Relaxed structures: amorphous Ge27As12Sb10Te51

A learned potential made each cell by melting and quenching, and DFT then relaxed it at 0 K.

A cell of the glass, with its volume free (12 As, 27 Ge, 10 Sb and 51 Te atoms), relaxed in r2SCAN+rVV10:
100
Lattice="14.736 0 0 0 14.736 0 0 0 14.736" pbc="T T T"
Te 10.941 7.456 0.122
Ge 10.259 4.724 0.202
Ge 10.255 14.297 0.24
Sb 4.411 4.261 0.296
Te 1.59 3.951 0.417
Te 0.213 7.739 0.62
Ge 4.645 9.649 0.616
As 6.709 1.376 1.21
As 9.068 8.936 1.209
Ge 12.791 12.05 1.198
Te 8.59 12.526 1.225
Ge 13.618 1.466 1.579
Te 12.647 4.124 1.685
As 1.134 0.133 1.766
Te 8.104 4.831 1.822
Te 1.958 10.591 2.162
Ge 12.811 7.626 2.338
Ge 0.31 12.604 2.255
Te 11.773 14.416 2.457
Ge 8.32 7.21 2.805
Te 5.991 10.497 2.801
Te 3.879 7.047 2.91
Te 12.039 10.21 3
Te 3.844 2.591 3.242
Te 4.323 13.664 3.266
Te 7.917 0.872 3.499
Ge 2.004 4.53 3.811
Ge 6.154 8.021 3.794
Ge 2.275 0.536 4.13
Ge 3.689 11.19 4.243
Ge 12.726 4.584 4.422
Te 10.313 7.017 4.505
Te 14.681 2.667 4.567
Te 14.601 7.295 4.744
Te 0.114 13.107 4.805
Te 10.677 2.763 4.97
Ge 5.975 0.062 5.084
As 14.314 10.396 5.106
Sb 8.766 11.186 5.143
Te 6.661 4.572 5.202
Ge 9.222 4.905 5.637
Sb 2.597 7.622 5.568
Te 10.821 12.894 6.049
Ge 4.785 2.202 6.067
Te 5.919 8.539 6.29
Ge 6.837 12.818 6.329
Te 2.887 4.939 6.428
Ge 12.628 11.139 6.822
Te 2.62 0.8 6.932
As 1.212 10.421 7.149
Ge 0.747 2.861 7.213
Te 8.774 9.166 7.173
Te 4.579 11.983 7.344
Te 13.357 0.827 7.527
Te 12.911 5.118 7.646
Sb 11.222 2.782 7.862
Ge 6.669 4.781 7.858
As 14.511 12.239 8.01
Te 0.529 8.026 8.089
Te 9.212 5.328 8.247
Te 11.542 9.327 8.287
Te 7.984 13.818 8.433
Te 5.977 2.438 8.759
Te 5.249 6.605 9.126
Ge 9.063 10.559 9.645
Sb 5.613 13.115 9.832
Ge 13.104 0.54 10.121
Ge 13.614 4.673 10.167
As 14.251 11.694 10.394
Te 10.987 13.802 10.362
Te 1.417 4.185 10.473
Te 6.243 10.409 10.506
As 1.768 10.707 10.633
Te 2.548 0.107 10.658
Te 9.39 8.025 10.683
As 1.1 8.323 10.7
Te 11.936 2.796 10.931
Sb 4.926 4.295 10.979
Ge 0.22 13.944 11.178
As 13.443 8.692 11.286
Ge 6.927 7.319 11.392
Te 7.603 4.71 11.833
Te 12.732 6.247 12.063
Te 7.721 14.016 12.281
Te 10.373 10.56 12.542
Ge 2.175 1.822 12.918
Sb 1.174 5.813 12.964
Sb 7.493 11.158 13.017
Sb 11.673 13.015 13.006
Te 4.009 6.4 13.098
Te 4.877 2.077 13.201
Te 1.721 10.814 13.252
As 14.67 13.809 13.641
Te 13.432 1.459 13.71
Sb 13.842 9.736 13.779
Te 4.721 12.212 14.214
Te 6.996 8.283 14.392
As 2.188 14.48 14.381
Te 8.943 1.861 14.628
Ge 6.697 13.899 14.729

A cell of the glass, with its volume free (12 As, 27 Ge, 10 Sb and 51 Te atoms), relaxed in r2SCAN+rVV10:
100
Lattice="14.8285 0 0 0 14.8285 0 0 0 14.8285" pbc="T T T"
Te 13.691 3.608 0.178
Te 11.621 0.092 0.304
Te 2.801 6.242 0.417
Te 2.782 10.676 0.523
As 4.975 13.06 0.504
Ge 8.747 5.621 0.608
Ge 3.188 2.167 0.917
As 0.69 9.023 1.116
Ge 3.029 14.527 1.084
As 8.7 8.112 1.212
Te 11.705 9.822 1.391
Te 5.596 2.979 1.48
Ge 5.264 6.05 1.554
As 14.072 11.014 1.559
Te 6.248 8.832 1.728
Sb 11.722 2.47 1.842
Te 8.539 12.034 2.068
Ge 13.098 7.614 2.309
As 12.27 13.622 2.548
Sb 1.399 5.617 2.737
Ge 6.224 13.176 2.653
Te 11.211 5.769 2.78
As 8.616 1.036 2.878
Te 1.761 2.779 2.995
Ge 2.942 11.39 3.04
Ge 9.16 7.3 3.445
Te 1.98 13.803 3.385
Ge 9.952 13.834 3.372
Sb 13.301 0.916 3.82
As 6.539 0.377 4.018
Ge 14.225 10.566 3.99
Te 5.233 11.396 4.34
Te 7.22 5.771 4.388
Te 3.506 6.246 4.529
Ge 6.198 8.528 4.516
Te 1.774 9.589 4.459
Te 12.838 8.533 4.824
Te 9.346 2.618 4.872
Te 8.801 9.397 4.978
Te 13.81 12.712 5.413
Ge 11.275 1.051 5.69
Te 10.044 13.507 5.987
Ge 6.913 13.67 6.077
Te 5.187 3.157 6.419
Sb 2.675 4.241 6.443
Te 4.242 14.295 6.382
Te 10.399 5.788 6.555
Te 1.053 1.273 6.802
Sb 2.06 12.113 6.984
Ge 7.773 5.372 7.139
Ge 12.498 11.017 7.094
Te 14.044 5.288 7.214
Ge 9.962 8.378 7.429
Te 7.574 0.84 7.928
Te 0.112 9.904 7.879
Ge 14.196 2.782 8.042
Te 4.151 10.53 8.026
Te 11.703 1.941 8.154
Ge 4.835 1.218 8.324
Te 7.505 7.806 8.526
Te 2.808 6.404 8.635
Te 7.836 11.304 8.759
Ge 11.608 5.09 8.864
Te 1.417 14.004 9.069
Te 12.633 12.737 9.241
Ge 0.065 6.845 9.303
Ge 7.549 13.77 9.723
As 2.624 2.842 10.01
Te 11.584 7.764 9.984
Sb 2.669 9.442 10.09
Te 9.105 4.28 10.339
Ge 0.163 2.963 10.365
Te 5.681 4.55 10.38
Sb 14.016 10.681 10.635
As 3.131 5.1 10.883
Sb 10.42 11.56 10.93
Te 5.262 13.401 10.924
Sb 9.092 7.048 11.103
Ge 6.454 11.07 11.086
Te 1.656 11.969 11.225
Te 9.581 14.259 11.347
Te 14.407 5.212 11.446
Te 13.915 0.99 11.629
As 5.787 2.317 11.741
Te 4.964 9.055 11.703
As 3.403 1.575 11.991
Sb 10.916 3.589 12.538
Te 8.152 10.7 13.043
Te 12.398 11.94 13.007
Te 14.592 8.48 13.538
As 2.328 3.123 13.615
Te 10.73 6.191 13.617
Ge 11.983 9.289 13.554
Ge 0.314 1.682 13.837
Te 6.458 6.08 13.813
Ge 6.481 3.46 13.852
Te 8.91 2.384 14.142
Ge 8.972 13.175 14.107
Te 0.932 14.049 14.44
Te 6.765 14.752 14.373

A cell of the glass, with its volume free (12 As, 27 Ge, 10 Sb and 51 Te atoms), relaxed in r2SCAN+rVV10:
100
Lattice="14.8472 0 0 0 14.8472 0 0 0 14.8472" pbc="T T T"
As 0.341 13.054 0.211
Ge 2.767 12.498 0.253
Ge 9.738 0.32 0.531
Te 6.464 3.912 0.844
Ge 5.049 9.735 0.779
Te 2.103 6.28 1.223
Te 6.574 11.859 1.178
Ge 8.852 5.058 1.251
Te 3.684 14.833 1.324
Te 10.688 3.273 1.645
Sb 2.595 3.516 1.588
Te 14.791 2.475 1.7
Te 5.825 7.589 1.999
Te 2.931 10.58 2.025
Te 7.607 0.392 2.087
Te 12.062 0.03 2.251
Te 12.551 6.973 2.401
Te 12.606 10.866 2.574
Sb 10.256 12.366 2.745
Te 8.908 9.723 2.812
Te 0.335 12.968 2.827
Ge 2.274 14.592 3.563
Te 8.961 6.092 3.705
Ge 11.295 8.951 3.684
Sb 9.418 1.846 3.771
Ge 11.488 4.967 3.938
Te 0.357 6.046 4.197
Te 2.96 3.444 4.363
Ge 0.953 1.636 4.644
Sb 7.307 3.736 4.563
Te 6.694 9.653 5.019
Te 3.436 12.756 5.093
Sb 12.897 14.678 5.089
Sb 6.598 13.385 5.155
Ge 14.354 8.102 5.508
As 1.184 9.894 5.585
Te 5.641 1.233 5.685
Te 10.859 12.678 5.82
Ge 11.996 8.447 6.023
Te 2.456 6.425 6.123
As 8.991 14.473 6.143
Te 11.515 2.026 6.335
Te 10.735 6.244 6.49
Te 14.581 11.873 6.547
As 13.695 3.432 6.987
Ge 8.65 9.79 7.009
Te 4.599 9.474 7.125
Te 1.726 0.785 7.229
Te 8.127 4.12 7.26
As 1.002 8.154 7.443
Ge 2.065 12.922 7.488
Ge 5.585 6.955 7.782
Te 5.739 13.159 7.884
Ge 6.482 2.238 8.022
Ge 6.662 10.629 8.321
Te 12.105 9.512 8.376
Ge 8.225 14.011 8.434
Ge 14.44 1.692 8.583
Te 4.129 3.087 8.774
Ge 12.889 5.083 8.756
Te 7.947 7.864 8.853
Te 12.66 14.666 9.089
Ge 11.163 7.094 9.231
Te 0.612 5.063 9.589
As 7.854 1.161 9.814
Te 9.392 12.293 10.014
Te 4.034 7.045 10.113
Te 11.452 3.673 10.525
Te 1.552 10.036 10.528
As 5.669 10.824 10.543
As 0.734 2.643 10.576
Ge 3.191 12.15 10.712
Ge 4.811 4.601 10.776
Te 5.955 14.782 11.149
Ge 13.723 13.914 11.354
Te 1.423 14.307 11.383
Te 7.3 4.395 11.479
Ge 7.237 12.476 11.562
Sb 6.167 8.504 11.772
Te 12.854 11.476 11.84
Ge 13.557 3.146 11.931
Te 12.027 8.165 11.93
Sb 14.688 7.15 12.236
As 0.459 10.971 12.736
Te 3.373 3.77 12.82
Te 8.769 9.497 13.035
As 4.196 11.947 13.116
Te 9.376 1.662 13.172
Te 12.998 0.908 13.321
Ge 6.721 2.358 13.253
As 4.116 9.484 13.391
As 3.316 6.275 13.697
Te 14.26 4.85 13.831
Te 9.87 5.97 13.9
Ge 8.018 11.815 13.861
Sb 5.986 6.37 14.309
Sb 0.901 0.779 14.393
Te 0.209 8.958 14.405
Ge 10.908 8.369 14.499
Te 10.371 12.698 14.539

A cell of the glass, with its volume free (12 As, 27 Ge, 10 Sb and 51 Te atoms), relaxed in r2SCAN+rVV10:
100
Lattice="14.7054 0 0 0 14.7054 0 0 0 14.7054" pbc="T T T"
Te 2.975 11.095 0.039
As 7.286 10.803 0.287
Sb 11.121 13.691 0.252
Sb 5.682 14.41 0.287
Te 6.985 6.102 0.464
As 13.157 2.411 0.565
Ge 14.644 6.795 0.651
Te 6.193 2.396 0.767
Ge 11.062 6.195 0.837
As 8.002 13.07 0.891
Ge 9.095 4.63 1.045
Te 14.098 9.456 1.473
Te 2.446 6.466 1.748
Ge 2.233 0.269 1.797
Te 10.29 1.279 1.761
Te 10.095 8.392 1.981
As 6.154 9.731 2.318
Te 12.998 5.442 2.411
Ge 7.593 7.69 2.414
Te 2.552 2.772 2.491
Te 4.383 13.707 2.731
Te 14.604 14.14 2.686
Sb 2.245 8.824 3.342
Ge 8.389 12.756 3.282
Ge 5.134 2.293 3.531
Te 9.233 4.349 3.731
Te 10.901 12.25 3.682
Te 5.052 5.096 4.11
As 7.354 10.745 4.214
Ge 7.451 6.148 4.402
Te 0.334 3.248 4.594
Te 7.51 0.04 4.766
Ge 10.114 9.885 4.839
Ge 11.54 6.358 5.013
Te 1.153 6.721 4.972
Te 4.608 8.663 5.004
Te 1.394 11.778 5.103
As 0.682 14.297 5.26
Te 12.811 8.967 5.384
Sb 5.041 11.453 5.467
Te 9.832 1.19 5.695
Te 3.66 1.144 5.793
As 13.132 13.744 6.345
Ge 2.28 3.293 6.376
As 8.085 7.519 6.413
Te 13.157 4.631 6.534
Sb 3.657 5.615 6.866
Te 10.041 6.072 7.416
Te 6.98 2.975 7.537
Sb 14.61 7.096 7.534
Te 9.818 10.78 7.486
As 10.445 14.103 7.496
Ge 12.363 10.309 7.613
Ge 1.263 11.651 7.689
Ge 5.289 0.681 7.939
Te 6.244 11.004 7.941
Sb 12.504 1.152 7.956
As 13.668 12.303 8.255
Te 6.403 7.139 8.366
Te 2.11 9.301 8.432
Te 1.204 2.196 8.508
Ge 5.232 4.496 8.832
Te 2.663 13.484 8.92
Te 8.239 14.033 9.042
Te 2.013 6.026 9.293
Ge 9.792 8.237 9.506
Ge 8.104 1.834 9.644
Ge 4.376 11.634 9.731
Te 3.794 2.016 9.88
Te 10.308 3.15 9.931
Te 12.407 9.067 9.947
Te 13.182 4.904 10.183
Te 13.421 0.373 10.567
Ge 0.949 3.905 10.635
Ge 2.743 10.093 10.985
Te 8.424 10.486 11.032
Sb 11.012 11.652 11.055
Sb 6.254 4.983 11.335
Ge 11.385 1.514 11.708
Te 6.463 2.133 11.695
Te 5.214 8.89 11.679
Te 5.489 13.036 11.756
Te 10.056 6.599 11.937
Te 14.382 11.877 12.449
Te 1.223 7.831 12.532
Te 9.719 14.315 12.515
Ge 2.381 12.78 12.565
Ge 13.023 4.812 12.752
Te 3.851 4.936 12.755
Sb 8.973 8.96 13.407
Ge 5.335 10.955 13.375
As 12.222 7.019 13.485
As 11.485 3.109 13.585
Te 11.368 10.484 13.597
Ge 3.648 7.472 13.786
Te 2.584 0.5 13.937
Ge 0.61 9.97 13.945
Te 0.415 3.866 13.966
Te 13.639 0.062 14.124
Ge 8.884 2.431 14.47

A cell of the glass, with its volume free (12 As, 27 Ge, 10 Sb and 51 Te atoms), relaxed in r2SCAN+rVV10:
100
Lattice="14.7672 0 0 0 14.7672 0 0 0 14.7672" pbc="T T T"
Ge 3.611 14.175 0.167
Te 5.316 2.628 0.446
Ge 14.413 6.623 0.471
As 7.03 6.665 0.498
Ge 9.82 9.156 0.56
Ge 10.122 4.056 0.825
Te 3.815 8.392 1.028
As 9.593 14.493 1.197
As 0.063 8.918 1.316
Te 11.655 10.929 1.269
Ge 6.71 4.485 1.579
Te 7.591 9.838 1.657
Ge 0.194 13.423 1.68
Te 10.745 6.971 1.756
Te 12.226 2.945 2.371
Te 0.833 5.186 2.405
Ge 1.781 7.629 2.53
As 8.489 3.192 2.567
Te 2.098 0.427 2.705
Ge 11.014 0.655 3.071
Te 6.153 0.444 3.249
Te 4.545 11.669 3.455
Sb 7.243 12.5 3.484
Te 5.171 5.166 3.637
Te 0.758 11.599 3.61
Te 13.149 7.983 4.079
Te 12.991 14.104 4.091
Sb 6.047 7.786 4.272
Te 8.833 7.245 4.442
Ge 9.026 4.593 4.496
Ge 4.095 14.108 4.495
Ge 13.38 10.564 4.689
Sb 0.304 1.281 4.779
Te 10.83 11.277 4.778
Te 2.537 8.499 4.92
Te 11.597 4.404 4.981
Te 9.335 0.666 5.061
Sb 2.732 5.387 5.878
Te 3.052 2.512 6.019
Ge 0.145 8.113 5.993
Te 7.601 10.886 5.987
Te 1.114 13.97 6.51
Ge 11.647 1.664 6.598
Te 7.629 3.889 6.703
As 5.599 14.573 6.718
As 14.02 10.166 7.039
Te 6.121 7.725 7.215
Sb 11.585 8.957 7.196
Sb 10.041 12.732 7.177
Te 0.281 5.87 7.266
Ge 8.577 6.467 7.407
Te 3.488 11.03 7.392
Ge 5.811 12.207 7.402
Ge 9.544 2.45 7.965
Ge 11.525 5.179 7.986
Ge 2.172 1.089 8.058
Te 4.35 5.717 8.193
Te 12.432 14.167 8.228
Te 13.364 3.186 8.517
Te 4.364 0.016 9.025
Te 8.357 0.469 9.194
Te 10.541 10.679 9.164
Te 12.612 7.26 9.274
Te 6.903 11.546 9.69
Ge 2.865 11.151 9.931
Te 8.37 7.547 9.988
Te 9.96 4.131 10.069
Te 2.139 4.424 10.075
Te 1.78 8.769 10.103
As 1.105 2.01 10.155
Sb 14.113 10.219 10.233
Te 0.831 12.68 10.52
Ge 11.901 2.382 10.572
Sb 10.841 14.582 10.575
Te 6.378 3.576 11.054
Ge 4.916 11.652 11.338
As 3.042 1.304 11.612
Ge 6.982 6.062 11.581
Te 4.656 7.233 11.908
Ge 3.873 3.654 12.011
Te 13.353 3.115 12.593
As 11.912 7.685 12.605
Te 5.26 13.973 12.617
Te 9.132 12.224 12.78
As 9.555 8.459 12.937
Te 0.981 6.398 13.039
Te 13.3 9.964 12.995
Te 12.95 13.83 13.218
Te 5.782 10.061 13.271
As 8.604 6.113 13.46
Te 1.757 1.191 13.857
Sb 1.651 9.115 13.87
Te 9.763 1.6 14.122
Ge 4.708 6.264 14.382
Ge 12.486 1.44 14.455
Ge 3.177 4.162 14.494
As 12.135 6.082 14.499
Sb 6.891 12.366 14.532
Ge 10.894 12.915 14.55
Te 1.876 12.183 14.66

A cell of the glass, with its volume free (12 As, 27 Ge, 10 Sb and 51 Te atoms), relaxed in r2SCAN+rVV10:
100
Lattice="14.803 0 0 0 14.803 0 0 0 14.803" pbc="T T T"
Ge 8.939 2.648 0.063
Te 12.223 4.205 0.064
As 1.554 3.561 0.216
Te 11.303 12.259 0.393
Te 6.677 1.143 0.61
Ge 0.486 9.469 0.579
Ge 14.154 2.602 0.794
Te 7.477 10.845 0.835
Ge 1.824 14.327 0.794
Te 7.811 5.086 0.874
Ge 5.418 3.582 0.988
Te 3.72 6.706 1.023
Ge 1.242 5.881 1.127
Te 2.942 9.373 1.648
Te 12.736 14.084 2.061
Ge 9.695 11.207 2.194
Te 3.153 1.289 2.394
Te 9.996 2.305 2.606
Te 13.568 9.842 2.646
Te 1.825 12.401 2.647
Te 7.263 7.927 3
Sb 10.729 8.765 3.029
As 0.004 6.14 3.249
Ge 7.298 1.237 3.333
Te 13.706 2.723 3.336
Sb 4.98 11.969 3.425
Te 9.019 13.181 3.804
Te 5.58 3.661 3.88
Ge 0.242 14.205 3.981
Ge 9.226 4.12 4.33
Te 4.737 14.683 4.256
Sb 1.242 3.943 4.35
Ge 7.25 5.668 4.384
Sb 1.058 8.393 4.366
Te 11.279 5.669 4.548
Ge 7.724 9.61 5.083
As 7.096 12.003 5.183
Te 3.388 6.695 5.281
Te 14.023 12.045 5.326
As 10.115 9.547 5.641
Te 12.103 0.752 5.715
Te 3.706 11.085 5.886
Te 1.726 0.77 5.972
Te 8.202 2.515 6.285
Ge 9.895 7.153 6.255
Te 14.091 8.207 6.62
Te 14.56 4.4 6.702
As 7.566 6.322 6.774
Ge 4.305 8.684 6.766
Ge 12.074 13.069 6.986
As 6.776 8.63 7.144
Ge 10.186 1.206 7.41
Sb 1.146 12.365 7.416
Ge 2.079 5.899 7.648
Sb 14.432 1.598 7.664
Te 4.043 4.011 7.696
Te 9.299 13.625 8.086
Te 5.183 14.713 8.088
Ge 0.594 9.837 8.231
Te 11.142 6.165 8.289
Te 11.454 10.405 8.609
Te 2.878 8.691 9.023
Te 13.847 13.575 9.02
Te 11.267 2.45 9.421
As 1.867 1.327 9.561
Ge 7.267 14.407 9.602
Sb 8.733 3.69 9.719
Te 5.66 6.623 9.8
As 3.456 3.12 10.071
Sb 10.387 8.154 10.14
Sb 13.722 10.633 10.256
Ge 5.249 10.586 10.402
Te 2.444 12.488 10.357
Ge 3.887 14.774 10.457
As 1.947 4.943 10.741
As 7.032 8.646 10.78
Te 7.682 1.553 11.314
Te 12.985 8.009 11.292
Te 6.758 12.704 11.518
Te 11.211 13.831 11.64
Te 0.944 1.13 12.013
Te 9.701 5.128 11.969
Sb 3.849 6.335 12.081
Te 13.247 4.552 12.312
Te 9.863 10.591 12.327
Ge 0.901 3.668 12.606
Te 5.436 3.998 12.603
Te 4.201 9.858 12.783
Ge 2.683 11.917 12.897
Ge 7.422 5.616 13.145
As 6.645 7.932 13.101
Ge 9.198 13.149 13.296
Te 11.463 1.162 13.37
Ge 12.19 9.498 13.57
Te 0.214 11.479 13.71
Te 0.093 7.282 14.042
Ge 8.584 9.088 14.039
Te 3.996 13.717 14.191
As 13.725 0.322 14.623
Te 10.593 7.589 14.784
